Relaxed structures from a DFT study of a free-standing (101) film of 5 cation layers cut from tetragonal (P42/nmc) Hf0.5Zr0.5O2; indexed on a 3.6 × 3.6 × 5.2 Å cell, Hf and Zr in alternate planes, at -1.5% biaxial strain, bare

They can include metastable forms, forms that only their symmetry keeps from distorting, and reference structures, such as a clean host or a free molecule. Many lattices were held, and may come from another functional. Learned potentials proposed many of the starting structures, and made any amorphous part.

A bulk crystal (Hf0.5Zr0.5O2), relaxed in r2SCAN+rVV10 with the lattice of the film's plane held:
{"group": "Pm", "cell": {"a": 3.622, "b": 3.526, "c": 5.186, "beta": 92.35}, "sites": [["Hf", "1a", 0.0213, 0, 0.4966], ["O", "1a", 0.4867, 0, 0.7989], ["O", "1a", 0.5062, 0, 0.3031], ["O", "1b", 0.0044, 0.5, 0.2008], ["O", "1b", 0.9897, 0.5, 0.6985], ["Zr", "1b", 0.4917, 0.5, 0.0021]]}

A film (10 Hf, 40 O and 10 Zr atoms), relaxed in r2SCAN+rVV10:
60
Lattice="7.052 0 0 3.526 6.2026 0 0 0 27.6" pbc="T T F"
O 3.527 2.354 6.995
O 7.053 2.354 6.995
O 5.29 5.745 7.151
O 8.816 5.746 7.151
Hf 3.527 0.458 7.854
Hf 7.053 0.458 7.854
Zr 5.289 3.502 7.89
Zr 8.815 3.501 7.89
O 3.526 4.421 8.52
O 7.053 4.421 8.52
O 1.764 1.613 8.74
O 5.29 1.613 8.74
O 3.528 0.275 9.941
O 7.054 0.275 9.941
O 5.29 3.719 10.156
O 8.816 3.719 10.157
Zr 1.765 1.482 10.814
Zr 5.291 1.482 10.814
Hf 3.527 4.596 10.808
Hf 7.053 4.596 10.808
O 3.528 2.374 11.444
O 7.054 2.374 11.444
O 5.291 5.789 11.685
O 8.817 5.79 11.685
O 3.528 4.426 12.91
O 7.055 4.426 12.91
O 1.766 1.699 13.179
O 5.291 1.699 13.18
Hf 3.528 2.564 13.816
Hf 7.054 2.564 13.816
Zr 5.292 5.654 13.783
Zr 8.818 5.654 13.783
O 3.529 0.333 14.426
O 7.055 0.333 14.426
O 5.292 3.776 14.68
O 8.818 3.775 14.68
O 3.53 2.412 15.908
O 7.055 2.411 15.907
O 5.292 5.861 16.162
O 8.819 5.861 16.161
Hf 3.529 0.533 16.788
Hf 7.055 0.533 16.788
Zr 5.293 3.615 16.792
Zr 8.819 3.615 16.792
O 3.529 4.519 17.447
O 7.056 4.52 17.446
O 1.767 1.722 17.659
O 5.293 1.722 17.659
O 3.53 0.393 18.859
O 7.057 0.393 18.859
O 5.293 3.814 19.065
O 8.819 3.814 19.065
Hf 3.529 4.709 19.679
Hf 7.055 4.709 19.679
Zr 1.767 1.544 19.768
Zr 5.293 1.545 19.768
O 3.53 2.513 20.45
O 7.056 2.513 20.451
O 5.294 5.835 20.605
O 8.82 5.835 20.604
